Relaxed structures: Pm-3m ScRh3(111) on Fm-3m YH2(111)

3 cells of ScRh3(111) on 7 of YH2(111), with [11-2] along [2-31]; the film is strained by +1.9% and +1.9% in the plane and −1.1% along its normal. The learned potential PET-MAD placed the film on the substrate, for up to three pairs of terminations. DFT then relaxed up to 6 Å on each side of the interface, with the rest of the substrate held and the rest of the film rigid, and the same atoms of each slab alone.

The interface (56 H, 54 Rh, 18 Sc and 28 Y atoms), relaxed in r2SCAN+rVV10:
156
Lattice="-1.8355 9.5376 0 -7.342 -6.3584 0 0 0 38.4" pbc="T T F"
H -7.349 -4.236 7.455
H -5.514 -1.057 7.455
H -1.843 -1.057 7.455
H -7.349 2.123 7.455
H -3.678 2.122 7.455
H -5.514 5.302 7.455
H -1.843 5.302 7.455
Y -5.515 -3.184 8.385
Y -7.351 -0.005 8.385
Y -3.68 -0.005 8.385
Y -0.009 -0.005 8.385
Y -5.515 3.175 8.385
Y -1.844 3.175 8.385
Y -3.68 6.354 8.385
H -7.356 -2.123 9.065
H -3.685 -2.123 9.065
H -5.521 1.056 9.065
H -1.85 1.056 9.065
H -7.356 4.236 9.065
H -3.685 4.236 9.065
H -1.85 7.415 9.065
H -5.515 -3.181 10.579
H -7.351 -0.002 10.579
H -3.68 -0.002 10.579
H -0.009 -0.002 10.579
H -5.515 3.178 10.579
H -1.844 3.178 10.579
H -3.68 6.357 10.579
Y -7.351 -2.123 11.352
Y -3.68 -2.123 11.352
Y -5.515 1.057 11.352
Y -1.844 1.057 11.352
Y -7.351 4.236 11.352
Y -3.68 4.236 11.352
Y -1.844 7.415 11.352
H -7.35 -4.24 12.096
H -5.514 -1.061 12.096
H -1.843 -1.061 12.096
H -7.35 2.118 12.096
H -3.679 2.118 12.096
H -5.514 5.297 12.096
H -1.843 5.298 12.096
H -7.326 -2.101 13.598
H -3.691 -2.116 13.588
H -5.512 1.057 13.598
H -1.832 1.063 13.604
H -7.362 4.238 13.584
H -3.672 4.237 13.599
H -1.835 7.422 13.577
Y -7.313 -4.209 14.332
Y -1.852 -1.106 14.299
Y -3.698 2.131 14.319
Y -5.532 5.292 14.314
Y -1.821 5.297 14.325
Y -5.504 -1.048 14.413
Y -7.345 2.118 14.35
H -3.691 6.332 15.04
H -5.496 -3.176 15.115
H -7.353 0 15.112
H -3.656 0.015 15.1
H -0.034 0.011 15.07
H -5.509 3.174 15.089
H -1.839 3.189 15.086
H -1.869 -1.084 16.516
H -5.494 5.214 16.531
H -1.887 5.286 16.54
H -7.235 -4.203 16.582
H -1.804 1.131 16.609
H -7.393 2.135 16.574
H -3.679 2.224 16.554
H -5.522 -1.024 16.758
Y -0.079 0.004 17.245
Y -3.727 6.388 17.275
Y -5.409 -3.28 17.394
Y -7.498 0.042 17.382
Y -3.555 0.125 17.388
Y -5.508 3.108 17.396
Y -1.796 3.194 17.406
H -3.651 4.29 17.868
H -2.01 7.488 18.036
H -3.679 -2.058 18.161
H -7.363 4.092 18.312
H -7.143 -2.118 18.626
H -5.619 1.09 18.68
Rh -3.548 -2.787 19.692
Rh -4.361 1.842 19.737
Rh -2.432 7.255 19.693
Rh -8.15 -1.29 19.781
Rh -2.459 -0.22 19.797
Rh -7.119 1.411 19.787
Rh -6.375 4.21 19.765
Rh -6.377 -3.344 19.91
Rh -1.692 2.359 19.915
Sc -3.566 4.542 19.969
Sc -5.377 -0.753 20.114
Sc -7.12 -5.998 20.233
Sc -2.291 -1.784 21.977
Sc -5.94 2.485 21.959
Rh -5.078 5.143 22.006
Rh -2.323 5.686 22.013
Sc -7.816 -2.774 22.091
Rh -5.034 -2.307 22.119
Rh -6.898 -0.164 22.103
Rh -4.111 0.357 22.099
Rh -8.706 1.887 22.127
Rh -3.226 3.004 22.06
Rh -5.934 -4.92 22.177
Rh -1.395 0.903 22.17
Rh -7.509 -4.388 24.314
Sc -4.714 -3.873 24.326
Rh -6.578 -1.768 24.297
Rh -3.792 -1.224 24.274
Rh -1.097 -0.711 24.277
Sc -8.425 0.336 24.311
Rh -5.666 0.917 24.264
Sc -2.931 1.437 24.325
Rh -7.46 2.987 24.277
Rh -4.764 3.53 24.25
Rh -2.012 4.071 24.274
Rh -3.826 6.21 24.252
Sc -7.189 -5.997 26.51
Rh -6.271 -3.347 26.51
Rh -3.518 -2.818 26.51
Rh -8.106 -1.229 26.509
Sc -5.353 -0.698 26.51
Rh -2.6 -0.169 26.509
Rh -7.189 1.421 26.51
Rh -4.436 1.952 26.51
Rh -1.682 2.481 26.51
Rh -6.271 4.07 26.509
Sc -3.518 4.601 26.51
Rh -2.6 7.25 26.51
Rh -5.95 -4.923 28.73
Sc -7.804 -2.816 28.696
Rh -5.045 -2.31 28.731
Sc -2.297 -1.756 28.696
Rh -6.903 -0.162 28.729
Rh -4.115 0.376 28.73
Rh -1.397 0.898 28.729
Rh -8.716 1.929 28.731
Sc -5.968 2.483 28.696
Rh -3.209 2.989 28.731
Rh -5.068 5.137 28.729
Rh -2.279 5.674 28.73
Rh -7.495 -4.403 30.852
Sc -4.74 -3.879 30.929
Rh -6.58 -1.761 30.855
Rh -3.819 -1.229 30.854
Rh -1.074 -0.701 30.855
Sc -8.411 0.36 30.929
Rh -5.66 0.895 30.852
Sc -2.904 1.42 30.929
Rh -7.49 3.009 30.854
Rh -4.745 3.538 30.855
Rh -1.984 4.069 30.854
Rh -3.824 6.194 30.852

The strained slab of Pm-3m ScRh3(111) alone (54 Rh and 18 Sc atoms), relaxed in r2SCAN+rVV10:
72
Lattice="-1.8355 9.5376 0 -7.342 -6.3584 0 0 0 25.6" pbc="T T F"
Sc -7.184 -5.995 7.293
Rh -6.305 -3.335 7.338
Rh -3.52 -2.81 7.337
Rh -8.113 -1.231 7.337
Sc -5.352 -0.697 7.294
Rh -2.606 -0.171 7.338
Rh -7.192 1.428 7.337
Rh -4.47 1.963 7.338
Rh -1.685 2.487 7.337
Rh -6.277 4.067 7.337
Sc -3.515 4.601 7.294
Rh -2.635 7.263 7.338
Rh -5.987 -4.946 9.474
Sc -7.814 -2.812 9.491
Rh -5.058 -2.266 9.473
Sc -2.307 -1.753 9.492
Rh -6.869 -0.172 9.47
Rh -4.151 0.352 9.474
Rh -1.362 0.887 9.469
Rh -8.729 1.973 9.473
Sc -5.978 2.486 9.491
Rh -3.223 3.032 9.473
Rh -5.034 5.126 9.47
Rh -2.316 5.651 9.474
Rh -7.514 -4.395 11.675
Sc -4.756 -3.87 11.705
Rh -6.6 -1.754 11.674
Rh -3.839 -1.222 11.678
Rh -1.093 -0.695 11.674
Sc -8.427 0.369 11.705
Rh -5.678 0.904 11.675
Sc -2.92 1.428 11.705
Rh -7.51 3.017 11.678
Rh -4.764 3.544 11.674
Rh -2.003 4.077 11.678
Rh -3.843 6.202 11.675
Sc -7.204 -5.99 13.911
Rh -6.287 -3.34 13.912
Rh -3.534 -2.811 13.912
Rh -8.122 -1.222 13.91
Sc -5.369 -0.692 13.911
Rh -2.616 -0.162 13.91
Rh -7.205 1.428 13.912
Rh -4.452 1.958 13.912
Rh -1.698 2.487 13.912
Rh -6.287 4.077 13.91
Sc -3.533 4.607 13.911
Rh -2.616 7.257 13.912
Rh -5.966 -4.917 16.131
Sc -7.82 -2.809 16.097
Rh -5.061 -2.303 16.132
Sc -2.313 -1.749 16.097
Rh -6.919 -0.156 16.13
Rh -4.131 0.382 16.131
Rh -1.413 0.904 16.13
Rh -8.732 1.936 16.132
Sc -5.984 2.49 16.097
Rh -3.225 2.996 16.132
Rh -5.084 5.143 16.13
Rh -2.295 5.681 16.131
Rh -7.511 -4.397 18.253
Sc -4.756 -3.872 18.33
Rh -6.596 -1.754 18.256
Rh -3.835 -1.223 18.255
Rh -1.089 -0.694 18.256
Sc -8.427 0.367 18.33
Rh -5.676 0.902 18.253
Sc -2.92 1.427 18.33
Rh -7.506 3.016 18.255
Rh -4.76 3.544 18.256
Rh -2 4.076 18.255
Rh -3.84 6.201 18.253
